Relaxed structures: P63/mmc La(0001) on Fm-3m NiSi2(111)

1 cell of La(0001) on 1 of NiSi2(111), with [2-1-10] along [10-1]; the film is strained by +1.3% and +1.3% in the plane and −1.3% along its normal. The learned potential PET-MAD placed the film on the substrate, for up to three pairs of terminations. DFT then relaxed up to 6 Å on each side of the interface, with the rest of the substrate held and the rest of the film rigid, and the same atoms of each slab alone.

The strained slab of P63/mmc La(0001) alone (La4), relaxed in r2SCAN+rVV10:
4
Lattice="3.8004 0 0 -1.9002 3.2912 0 0 0 21.6" pbc="T T F"
La 2.623 1.659 6.319
La 0.741 0.551 9.125
La 2.681 1.622 12.29
La 0.77 0.531 15.029
